Relaxed structures: monolayer PtS2 on Ir(100)

The learned potential PET-MAD placed the sheet on the contact. DFT then relaxed the sheet and the contact's outer planes.

The sheet on a slab of the contact (Ir80Pt11S22), relaxed in r2SCAN+rVV10:
113
Lattice="0 6.1025 0 -19.378 -3.0513 0 0 0 26.4293" pbc="T T F"
Ir -16.956 -1.907 7.034
Ir -8.478 -0.953 7.034
Ir -14.534 -0.763 7.034
Ir 0 0 7.034
Ir -6.056 0.191 7.034
Ir -12.111 0.381 7.034
Ir -18.167 0.572 7.034
Ir -3.633 1.335 7.034
Ir -9.689 1.526 7.034
Ir -15.745 1.716 7.034
Ir -1.211 2.479 7.034
Ir -7.267 2.67 7.034
Ir -13.322 2.861 7.034
Ir -4.845 3.814 7.034
Ir -10.9 4.005 7.034
Ir -2.422 4.958 7.034
Ir -12.717 -1.43 8.837
Ir -18.773 -1.24 8.837
Ir -4.239 -0.477 8.837
Ir -10.295 -0.286 8.837
Ir -16.35 -0.095 8.837
Ir -1.817 0.668 8.837
Ir -7.872 0.858 8.837
Ir -13.928 1.049 8.837
Ir -5.45 2.002 8.837
Ir -11.506 2.193 8.837
Ir -17.561 2.384 8.837
Ir -3.028 3.147 8.837
Ir -9.084 3.337 8.837
Ir -15.139 3.528 8.837
Ir -0.606 4.291 8.837
Ir -6.661 4.482 8.837
Ir -16.956 -1.907 10.781
Ir -8.478 -0.953 10.781
Ir -14.534 -0.763 10.781
Ir 0 0 10.781
Ir -6.056 0.191 10.781
Ir -12.111 0.381 10.781
Ir -18.167 0.572 10.781
Ir -3.633 1.335 10.781
Ir -9.689 1.526 10.781
Ir -15.745 1.716 10.781
Ir -1.211 2.479 10.781
Ir -7.267 2.67 10.781
Ir -13.322 2.861 10.781
Ir -4.845 3.814 10.781
Ir -10.9 4.005 10.781
Ir -2.422 4.958 10.781
Ir -12.717 -1.43 12.699
Ir -18.773 -1.24 12.699
Ir -4.239 -0.477 12.699
Ir -10.295 -0.286 12.699
Ir -16.35 -0.095 12.699
Ir -1.817 0.668 12.699
Ir -7.872 0.858 12.699
Ir -13.928 1.049 12.699
Ir -5.45 2.002 12.699
Ir -11.506 2.193 12.699
Ir -17.561 2.384 12.699
Ir -3.028 3.147 12.699
Ir -9.084 3.337 12.699
Ir -15.139 3.528 12.699
Ir -0.606 4.291 12.699
Ir -6.661 4.482 12.699
Ir -19.371 -3.029 14.519
Ir -16.961 -1.882 14.537
Ir -14.519 -0.769 14.536
Ir -6.07 0.203 14.529
Ir -12.128 0.361 14.505
Ir -15.745 1.735 14.516
Ir -1.183 2.467 14.538
Ir -8.484 -0.979 14.613
Ir -18.176 0.606 14.601
Ir -3.632 1.348 14.592
Ir -9.714 1.522 14.604
Ir -7.263 2.633 14.556
Ir -13.327 2.811 14.56
Ir -4.853 3.848 14.593
Ir -10.937 4.016 14.559
Ir -2.399 4.943 14.562
S -19.291 -1.593 16.399
S -17.078 1.594 16.424
S -15.287 -1.308 16.578
S -13.522 1.789 16.636
S -11.73 -1.361 16.668
S -6.674 1.586 16.665
S -1.583 4.618 16.674
S -3.226 1.535 16.787
S -9.994 1.698 16.814
S -4.909 4.523 16.775
S -8.329 4.752 16.824
Pt -17.209 -2.425 17.638
Pt -19.013 0.546 17.698
Pt -15.4 0.669 17.829
Pt -1.439 0.511 17.943
Pt -13.597 3.758 17.915
Pt -4.905 0.523 18.024
Pt -11.809 0.711 17.952
Pt -3.172 3.557 18.047
Pt -8.354 0.627 18.094
Pt -6.63 3.608 18.059
Pt -10.078 3.728 18.056
S -17.249 -0.421 18.898
S -18.878 2.595 18.935
S -15.432 2.738 19.03
S -13.627 -0.281 19.155
S -1.279 2.575 19.152
S -11.896 2.728 19.242
S -6.626 -0.457 19.348
S -10.148 -0.351 19.326
S -4.927 2.508 19.32
S -3.162 5.586 19.311
S -8.364 2.655 19.372

The sheet on a slab of the contact (Ir96Pt11S22), relaxed in r2SCAN+rVV10:
129
Lattice="0 6.1025 0 -19.378 -3.0513 0 0 0 28.3589" pbc="T T F"
Ir -12.717 -1.43 7.045
Ir -18.773 -1.24 7.045
Ir -4.239 -0.477 7.045
Ir -10.295 -0.286 7.045
Ir -16.35 -0.095 7.045
Ir -1.817 0.668 7.045
Ir -7.872 0.858 7.045
Ir -13.928 1.049 7.045
Ir -5.45 2.002 7.045
Ir -11.506 2.193 7.045
Ir -17.561 2.384 7.045
Ir -3.028 3.147 7.045
Ir -9.084 3.337 7.045
Ir -15.139 3.528 7.045
Ir -0.606 4.291 7.045
Ir -6.661 4.482 7.045
Ir -16.956 -1.907 8.851
Ir -8.478 -0.953 8.851
Ir -14.534 -0.763 8.851
Ir 0 0 8.851
Ir -6.056 0.191 8.851
Ir -12.111 0.381 8.851
Ir -18.167 0.572 8.851
Ir -3.633 1.335 8.851
Ir -9.689 1.526 8.851
Ir -15.745 1.716 8.851
Ir -1.211 2.479 8.851
Ir -7.267 2.67 8.851
Ir -13.322 2.861 8.851
Ir -4.845 3.814 8.851
Ir -10.9 4.005 8.851
Ir -2.422 4.958 8.851
Ir -12.717 -1.43 10.781
Ir -18.773 -1.24 10.781
Ir -4.239 -0.477 10.781
Ir -10.295 -0.286 10.781
Ir -16.35 -0.095 10.781
Ir -1.817 0.668 10.781
Ir -7.872 0.858 10.781
Ir -13.928 1.049 10.781
Ir -5.45 2.002 10.781
Ir -11.506 2.193 10.781
Ir -17.561 2.384 10.781
Ir -3.028 3.147 10.781
Ir -9.084 3.337 10.781
Ir -15.139 3.528 10.781
Ir -0.606 4.291 10.781
Ir -6.661 4.482 10.781
Ir -16.956 -1.907 12.705
Ir -8.478 -0.953 12.705
Ir -14.534 -0.763 12.705
Ir 0 0 12.705
Ir -6.056 0.191 12.705
Ir -12.111 0.381 12.705
Ir -18.167 0.572 12.705
Ir -3.633 1.335 12.705
Ir -9.689 1.526 12.705
Ir -15.745 1.716 12.705
Ir -1.211 2.479 12.705
Ir -7.267 2.67 12.705
Ir -13.322 2.861 12.705
Ir -4.845 3.814 12.705
Ir -10.9 4.005 12.705
Ir -2.422 4.958 12.705
Ir -12.717 -1.43 14.614
Ir -18.773 -1.24 14.614
Ir -4.239 -0.477 14.614
Ir -10.295 -0.286 14.614
Ir -16.35 -0.095 14.614
Ir -1.817 0.668 14.614
Ir -7.872 0.858 14.614
Ir -13.928 1.049 14.614
Ir -5.45 2.002 14.614
Ir -11.506 2.193 14.614
Ir -17.561 2.384 14.614
Ir -3.028 3.147 14.614
Ir -9.084 3.337 14.614
Ir -15.139 3.528 14.614
Ir -0.606 4.291 14.614
Ir -6.661 4.482 14.614
Ir -14.524 -0.745 16.432
Ir -7.286 2.652 16.427
Ir -10.895 4.022 16.425
Ir -16.933 -1.923 16.479
Ir -8.483 -1.002 16.473
Ir -0.007 0.034 16.512
Ir -6.097 0.206 16.486
Ir -12.117 0.405 16.465
Ir -18.161 0.584 16.51
Ir -3.639 1.303 16.531
Ir -9.676 1.519 16.456
Ir -15.717 1.703 16.457
Ir -1.229 2.495 16.461
Ir -13.333 2.899 16.544
Ir -4.873 3.814 16.526
Ir -2.422 4.92 16.478
S -14.453 0.705 18.287
S -12.172 3.892 18.33
S -10.395 0.977 18.506
S -16.108 -2.242 18.583
S -6.85 0.91 18.601
S -1.809 3.85 18.567
S -8.636 4.063 18.556
S -0.048 0.702 18.692
S -17.746 0.772 18.704
S -3.464 0.923 18.742
S -5.122 3.974 18.738
Pt -12.324 -0.135 19.526
Pt -14.154 2.835 19.579
Pt -8.714 -0.067 19.843
Pt -10.523 2.951 19.75
Pt -15.951 -0.248 19.851
Pt -0.04 2.803 19.941
Pt -6.932 2.987 19.878
Pt -1.76 -0.22 19.974
Pt -5.204 -0.103 19.985
Pt -17.685 2.792 19.963
Pt -3.482 2.9 20.014
S -13.998 -1.21 20.817
S -12.394 1.866 20.786
S -10.554 -1.085 20.954
S -15.775 1.821 21.054
S -8.754 1.999 21.082
S -17.668 -1.285 21.23
S -0.06 4.787 21.235
S -7.019 4.997 21.172
S -1.756 1.817 21.266
S -5.271 1.921 21.254
S -3.485 4.924 21.294
